Relaxed crystal structures

Ba2CuSeO6 (I4/mmm), relaxed in HSE06:
{"group": "I4/mmm", "cell": {"a": 5.452, "c": 8.561}, "sites": [["Ba", "4d", 0, 0.5, 0.25], ["Cu", "2a", 0, 0, 0], ["Se", "2b", 0, 0, 0.5], ["O", "4e", 0, 0, 0.2948], ["O", "8h", 0.2608, 0.2608, 0]]}

Ra2CuTeO6 (I4/mmm), relaxed in HSE06:
{"group": "I4/mmm", "cell": {"a": 5.617, "c": 9.086}, "sites": [["Ra", "4d", 0, 0.5, 0.25], ["Cu", "2a", 0, 0, 0], ["Te", "2b", 0, 0, 0.5], ["O", "4e", 0, 0, 0.2913], ["O", "8h", 0.2537, 0.2537, 0]]}

Ra2CuSeO6 (I4/mmm), relaxed in HSE06:
{"group": "I4/mmm", "cell": {"a": 5.502, "c": 8.94}, "sites": [["Ra", "4d", 0, 0.5, 0.25], ["Cu", "2a", 0, 0, 0], ["Se", "2b", 0, 0, 0.5], ["O", "4e", 0, 0, 0.3043], ["O", "8h", 0.2604, 0.2604, 0]]}

Sr2CuTeO6 (I4/mmm), relaxed in HSE06:
{"group": "I4/mmm", "cell": {"a": 5.482, "c": 8.351}, "sites": [["Sr", "4d", 0, 0.5, 0.25], ["Cu", "2a", 0, 0, 0], ["Te", "2b", 0, 0, 0.5], ["O", "4e", 0, 0, 0.2734], ["O", "8h", 0.2534, 0.2534, 0]]}

Ba2CuTeO6 (I4/mmm), relaxed in r2SCANh:
{"group": "I4/mmm", "cell": {"a": 5.57, "c": 8.708}, "sites": [["Ba", "4d", 0, 0.5, 0.25], ["Cu", "2a", 0, 0, 0], ["Te", "2b", 0, 0, 0.5], ["O", "4e", 0, 0, 0.2819], ["O", "8h", 0.2532, 0.2532, 0]]}

Ra2CuTeO6 (I4/mmm), relaxed in r2SCANh:
{"group": "I4/mmm", "cell": {"a": 5.616, "c": 9.057}, "sites": [["Ra", "4d", 0, 0.5, 0.25], ["Cu", "2a", 0, 0, 0], ["Te", "2b", 0, 0, 0.5], ["O", "4e", 0, 0, 0.2905], ["O", "8h", 0.2532, 0.2532, 0]]}

Sr2CuSeO6 (C2/m), relaxed in HSE06:
{"group": "C2/m", "cell": {"a": 9.726, "b": 5.329, "c": 5.349, "beta": 123.07}, "sites": [["Sr", "4i", 0.2492, 0, 0.7414], ["Cu", "2a", 0, 0, 0], ["Se", "2d", 0, 0.5, 0.5], ["O", "4i", 0.2853, 0, 0.2488], ["O", "8j", 0.0226, 0.2601, 0.285]]}
